Relaxed crystal structures

InHf3N4 (Pm-3m), relaxed in r2SCAN:
{"group": "Pm-3m", "cell": {"a": 4.58}, "sites": [["Hf", "3c", 0, 0.5, 0.5], ["In", "1a", 0, 0, 0], ["N", "1b", 0.5, 0.5, 0.5], ["N", "3d", 0.5, 0, 0]]}

Lu3InN4 (Pm-3m), relaxed in r2SCAN:
{"group": "Pm-3m", "cell": {"a": 4.739}, "sites": [["Lu", "3c", 0, 0.5, 0.5], ["In", "1a", 0, 0, 0], ["N", "1b", 0.5, 0.5, 0.5], ["N", "3d", 0.5, 0, 0]]}
